Relaxed structures from a DFT study of the reaction SiH3(NiPr2) → SiH3* + NiPr2* (dissociative adsorption) on bare β-Si3N4(0001)

They can include metastable forms, forms that only their symmetry keeps from distorting, and reference structures, such as a clean host or a free molecule. Many lattices were held, and may come from another functional. Learned potentials proposed many of the starting structures, and made any amorphous part.

A slab (6 C, 35 H, 61 N and 46 Si atoms), relaxed in r2SCAN+rVV10 with the first 60 atoms held:
148
Lattice="13.1581 0 0 -6.5791 11.3953 0 0 0 25" pbc="T T F"
H 10.907 0.976 6
H 6.859 1.361 6
H 1.971 1.461 6
H 4.328 4.775 6
H 0.28 5.159 6
H 8.55 5.26 6
H -2.251 8.573 6
H 6.859 8.958 6
H 1.971 9.058 6
H 4.546 1.866 6.36
H -0.657 2.727 6.36
H 9.269 3.005 6.359
H -2.033 5.664 6.36
H 5.922 6.525 6.36
H 2.689 6.803 6.359
H 4.546 9.463 6.36
H -0.657 10.323 6.36
H -3.89 10.602 6.359
N 8.772 0 7.197
Si 10.487 0.212 7.197
Si 7.731 1.379 7.197
Si 1.52 2.207 7.197
N -0.203 2.392 7.197
N 4.609 2.426 7.197
N 8.752 2.779 7.197
N 2.193 3.798 7.197
Si 3.908 4.011 7.197
Si 1.152 5.177 7.197
Si 8.099 6.006 7.197
N -1.97 6.225 7.197
N 6.376 6.191 7.197
N 2.173 6.577 7.197
N -4.386 7.597 7.197
Si -2.672 7.809 7.197
Si 7.731 8.975 7.197
Si 1.52 9.804 7.197
N -0.203 9.989 7.197
N 4.609 10.023 7.197
N -4.406 10.375 7.197
N 4.386 0 8.649
N 10.985 1.02 8.649
N 1.97 1.372 8.649
N 6.783 1.406 8.649
Si 5.059 1.591 8.649
Si -1.152 2.42 8.649
Si 9.251 3.586 8.649
N -2.193 3.799 8.649
N 4.406 4.818 8.649
N 0.203 5.205 8.649
N 8.549 5.171 8.649
Si -1.52 5.389 8.649
Si 5.427 6.218 8.649
Si 2.672 7.384 8.649
N 4.386 7.597 8.649
N -2.173 8.617 8.649
N 1.97 8.969 8.649
N 6.782 9.003 8.649
Si 5.059 9.188 8.649
Si -1.152 10.017 8.649
Si -3.908 11.183 8.649
N 8.784 0.015 10.113
Si 7.748 1.404 10.065
Si 1.489 2.202 10.07
N -0.234 2.351 10.108
N 4.65 2.416 10.111
N 8.747 2.815 10.107
N 2.191 3.797 10.125
Si 3.922 3.979 10.069
Si 1.167 5.203 10.071
Si 8.071 6.01 10.067
N -1.925 6.214 10.112
N 6.347 6.164 10.11
N 2.171 6.611 10.11
N 8.767 7.596 10.112
Si -2.662 7.78 10.067
Si 7.748 9.007 10.084
Si 1.502 9.82 10.061
N -0.225 9.953 10.109
N 4.639 10.026 10.118
N -4.419 10.417 10.11
Si 10.513 0.221 10.151
N 6.804 1.321 11.523
N 2.059 1.436 11.525
N 4.339 4.831 11.535
N 0.247 5.153 11.546
N 8.599 5.235 11.534
N -2.267 8.624 11.531
N 6.802 8.937 11.539
N 2.041 9.032 11.52
Si 5.08 1.564 11.626
Si -1.164 2.407 11.632
Si 9.249 3.608 11.624
N -2.191 3.796 11.587
Si -1.493 5.378 11.637
Si 5.419 6.202 11.627
Si 2.661 7.408 11.626
N 4.386 7.598 11.614
Si 5.083 9.164 11.556
Si -1.179 9.988 11.629
Si -3.907 11.183 11.644
N -2.191 11.383 11.591
N 10.977 0.979 11.681
Si 1.307 9.959 12.729
Si 7.957 1.437 12.757
Si 1.419 2.389 12.758
Si 3.921 3.781 12.793
Si 1.397 5.271 12.788
Si 7.926 6.164 12.778
Si -2.721 7.567 12.774
Si 7.852 9.073 12.905
N 4.657 2.383 13.039
N -0.154 2.52 12.969
N 8.734 2.817 13.007
N -1.938 6.193 13.038
N 6.341 6.175 13.035
N 2.192 6.64 13.048
N -0.263 9.918 13.035
N -4.451 10.434 13.031
N 4.693 10.011 13.054
N 2.171 11.357 13.128
Si 10.502 0.193 13.206
N -4.382 7.594 13.239
N 2.252 3.828 13.264
H 6.791 8.84 14.129
Si 5.264 9.194 14.436
H -0.758 1.741 14.613
H 4.715 7.857 14.703
H 10.585 3.391 14.832
N 10.636 0.709 14.856
H 7.478 0.784 15.181
H 2.295 9.847 15.202
C 11.677 1.612 15.411
H 8.441 2.273 15.412
H 5.555 9.991 15.624
C 11.122 3.004 15.701
C 8.258 1.267 15.786
C 9.554 0.444 15.864
H -1.213 3.689 15.927
C 2.662 10.361 16.097
H 13.047 0.189 16.354
H 3.532 9.818 16.475
C 12.445 1.061 16.613
H 10.447 3.008 16.565
H 10.017 0.775 16.796
H 7.832 1.348 16.791
H 1.871 10.266 16.847
H -0.024 1.835 16.964
H 11.811 0.797 17.467

A slab (6 C, 35 H, 61 N and 46 Si atoms), relaxed in r2SCAN+rVV10 with the first 60 atoms held:
148
Lattice="13.1581 0 0 -6.5791 11.3953 0 0 0 25" pbc="T T F"
H 10.907 0.976 6
H 6.859 1.361 6
H 1.971 1.461 6
H 4.328 4.775 6
H 0.28 5.159 6
H 8.55 5.26 6
H -2.251 8.573 6
H 6.859 8.958 6
H 1.971 9.058 6
H 4.546 1.866 6.36
H -0.657 2.727 6.36
H 9.269 3.005 6.359
H -2.033 5.664 6.36
H 5.922 6.525 6.36
H 2.689 6.803 6.359
H 4.546 9.463 6.36
H -0.657 10.323 6.36
H -3.89 10.602 6.359
N 8.772 0 7.197
Si 10.487 0.212 7.197
Si 7.731 1.379 7.197
Si 1.52 2.207 7.197
N -0.203 2.392 7.197
N 4.609 2.426 7.197
N 8.752 2.779 7.197
N 2.193 3.798 7.197
Si 3.908 4.011 7.197
Si 1.152 5.177 7.197
Si 8.099 6.006 7.197
N -1.97 6.225 7.197
N 6.376 6.191 7.197
N 2.173 6.577 7.197
N -4.386 7.597 7.197
Si -2.672 7.809 7.197
Si 7.731 8.975 7.197
Si 1.52 9.804 7.197
N -0.203 9.989 7.197
N 4.609 10.023 7.197
N -4.406 10.375 7.197
N 4.386 0 8.649
N 10.985 1.02 8.649
N 1.97 1.372 8.649
N 6.783 1.406 8.649
Si 5.059 1.591 8.649
Si -1.152 2.42 8.649
Si 9.251 3.586 8.649
N -2.193 3.799 8.649
N 4.406 4.818 8.649
N 0.203 5.205 8.649
N 8.549 5.171 8.649
Si -1.52 5.389 8.649
Si 5.427 6.218 8.649
Si 2.672 7.384 8.649
N 4.386 7.597 8.649
N -2.173 8.617 8.649
N 1.97 8.969 8.649
N 6.782 9.003 8.649
Si 5.059 9.188 8.649
Si -1.152 10.017 8.649
Si -3.908 11.183 8.649
N 8.784 0.015 10.115
Si 7.748 1.404 10.066
Si 1.488 2.202 10.069
N -0.234 2.35 10.108
N 4.651 2.416 10.111
N 8.747 2.816 10.106
N 2.191 3.797 10.124
Si 3.923 3.979 10.069
Si 1.168 5.203 10.07
Si 8.071 6.009 10.067
N -1.925 6.214 10.112
N 6.346 6.164 10.11
N 2.171 6.612 10.11
N 8.767 7.596 10.112
Si -2.662 7.78 10.067
Si 7.748 9.007 10.084
Si 1.502 9.82 10.061
N -0.225 9.953 10.109
N 4.639 10.027 10.117
N -4.42 10.418 10.111
Si 10.513 0.221 10.152
N 6.804 1.319 11.524
N 2.059 1.437 11.525
N 4.339 4.832 11.536
N 0.248 5.152 11.545
N 8.6 5.235 11.533
N -2.268 8.624 11.532
N 6.802 8.938 11.539
N 2.041 9.032 11.52
Si 5.081 1.564 11.627
Si -1.163 2.404 11.634
Si 9.25 3.608 11.622
N -2.19 3.795 11.587
Si -1.493 5.377 11.636
Si 5.419 6.202 11.628
Si 2.661 7.408 11.625
N 4.387 7.599 11.614
Si 5.082 9.166 11.554
Si -1.18 9.989 11.629
Si -3.908 11.184 11.644
N -2.192 11.383 11.592
N 10.975 0.978 11.682
Si 1.307 9.96 12.73
Si 7.956 1.437 12.76
Si 1.416 2.39 12.756
Si 3.921 3.781 12.793
Si 1.396 5.271 12.788
Si 7.926 6.164 12.778
Si -2.722 7.566 12.773
Si 7.851 9.074 12.906
N 4.66 2.385 13.039
N -0.156 2.514 12.973
N 8.735 2.817 13.004
N -1.937 6.193 13.036
N 6.341 6.173 13.035
N 2.192 6.638 13.047
N -0.263 9.919 13.034
N -4.453 10.436 13.032
N 4.691 10.012 13.053
N 2.17 11.357 13.136
Si 10.501 0.194 13.211
N -4.383 7.594 13.239
N 2.252 3.827 13.263
H 6.788 8.84 14.13
Si 5.255 9.182 14.429
H 10.849 3.386 14.643
H -0.645 1.535 14.658
H 4.706 7.843 14.685
N 10.637 0.713 14.86
H 7.483 0.879 15.147
H 2.243 9.91 15.275
C 11.731 1.554 15.411
H 8.468 2.353 15.387
C 11.293 3.008 15.566
H 5.532 9.973 15.624
C 8.263 1.352 15.763
H -1.003 3.635 15.813
C 9.543 0.511 15.869
C 2.635 10.44 16.15
H 10.563 3.117 16.377
H 3.51 9.9 16.518
H 12.704 0.027 16.663
C 12.364 1.062 16.715
H 10.005 0.87 16.791
H 7.82 1.44 16.761
H 0.086 1.681 16.912
H 1.862 10.374 16.921
H 11.713 1.167 17.588

A slab (6 C, 35 H, 61 N and 46 Si atoms), relaxed in r2SCAN+rVV10 with the first 60 atoms held:
148
Lattice="13.1581 0 0 -6.5791 11.3953 0 0 0 25" pbc="T T F"
H 10.907 0.976 6
H 6.859 1.361 6
H 1.971 1.461 6
H 4.328 4.775 6
H 0.28 5.159 6
H 8.55 5.26 6
H -2.251 8.573 6
H 6.859 8.958 6
H 1.971 9.058 6
H 4.546 1.866 6.36
H -0.657 2.727 6.36
H 9.268 3.005 6.359
H -2.033 5.664 6.36
H 5.922 6.525 6.36
H 2.69 6.803 6.359
H 4.546 9.463 6.36
H -0.657 10.323 6.36
H -3.89 10.602 6.359
N 8.772 0 7.197
Si 10.487 0.212 7.197
Si 7.731 1.378 7.197
Si 1.52 2.207 7.197
N -0.203 2.392 7.197
N 4.609 2.426 7.197
N 8.752 2.779 7.197
N 2.193 3.798 7.197
Si 3.908 4.011 7.197
Si 1.152 5.177 7.197
Si 8.099 6.006 7.197
N -1.97 6.225 7.197
N 6.376 6.19 7.197
N 2.173 6.577 7.197
N -4.386 7.597 7.197
Si -2.672 7.809 7.197
Si 7.731 8.975 7.197
Si 1.52 9.804 7.197
N -0.203 9.989 7.197
N 4.609 10.023 7.197
N -4.406 10.375 7.197
N 4.386 0 8.649
N 10.985 1.02 8.649
N 1.97 1.372 8.649
N 6.782 1.406 8.649
Si 5.059 1.591 8.649
Si -1.152 2.42 8.649
Si 9.251 3.586 8.649
N -2.193 3.798 8.649
N 4.406 4.818 8.649
N 0.203 5.205 8.649
N 8.549 5.171 8.649
Si -1.52 5.39 8.649
Si 5.427 6.218 8.649
Si 2.672 7.384 8.649
N 4.386 7.597 8.649
N -2.173 8.617 8.649
N 1.97 8.969 8.649
N 6.782 9.003 8.649
Si 5.059 9.188 8.649
Si -1.152 10.017 8.649
Si -3.908 11.183 8.649
N 8.779 0.012 10.11
Si 10.506 0.219 10.141
Si 7.747 1.403 10.062
Si 1.496 2.203 10.071
N -0.227 2.355 10.102
N 4.65 2.417 10.111
N 8.745 2.815 10.107
N 2.196 3.798 10.123
Si 3.926 3.982 10.072
Si 1.17 5.201 10.07
Si 8.068 6.005 10.071
N -1.925 6.214 10.113
N 6.343 6.162 10.115
N 2.173 6.611 10.112
N 8.767 7.592 10.113
Si -2.663 7.778 10.067
Si 7.747 9.003 10.081
Si 1.5 9.817 10.063
N -0.226 9.95 10.11
N 4.642 10.029 10.127
N -4.419 10.414 10.108
N 6.797 1.315 11.516
N 2.063 1.434 11.525
N 4.336 4.835 11.543
N 0.247 5.137 11.543
N 8.598 5.226 11.539
N -2.267 8.62 11.532
N 6.805 8.93 11.534
N 2.045 9.03 11.522
N 10.948 1.012 11.645
Si 5.074 1.562 11.625
Si -1.155 2.408 11.618
Si 9.252 3.599 11.627
N -2.188 3.796 11.594
Si -1.489 5.376 11.636
Si 5.417 6.21 11.638
Si 2.664 7.407 11.631
N 4.388 7.61 11.632
Si 5.086 9.179 11.583
Si -1.179 9.985 11.63
Si -3.908 11.18 11.642
N -2.193 11.378 11.591
Si 7.949 1.418 12.746
Si 1.307 9.948 12.736
Si 1.404 2.367 12.767
Si 3.909 3.776 12.793
Si 1.394 5.263 12.787
Si 7.927 6.158 12.782
Si -2.709 7.56 12.775
Si 7.87 9.058 12.884
N -0.171 2.449 12.973
N 4.654 2.383 13.036
N 8.742 2.787 13.004
N -1.919 6.191 13.043
N 6.343 6.179 13.043
N 2.186 6.631 13.046
N -0.264 9.908 13.035
N -4.457 10.431 13.028
N 4.736 10.086 13.065
N 2.17 11.346 13.137
Si 10.511 0.263 13.173
N -4.37 7.584 13.238
N 2.237 3.813 13.263
H 6.775 8.718 14.052
H 11.229 2.793 14.247
Si 5.528 9.571 14.484
N 10.688 0.886 14.785
C 11.102 2.256 15.182
H 4.891 8.503 15.281
H 6.235 10.591 15.256
H 7.957 0.584 15.375
H 3.42 10.407 15.384
H -0.001 1.593 15.476
H 9.091 3.037 15.491
C 10.05 0.026 15.823
H -0.281 3.306 15.799
C -0.707 2.304 15.908
C 10.067 3.055 15.974
H 10.408 4.095 16
C 8.595 0.346 16.223
H 1.586 10.864 16.716
H 8.549 1.173 16.929
H -0.8 2.101 16.977
H 9.974 2.723 17.012
H 5.332 11.113 16.971
C 4.27 11.293 17.126
H 10.747 0.802 17.728
H 3.859 10.465 17.711
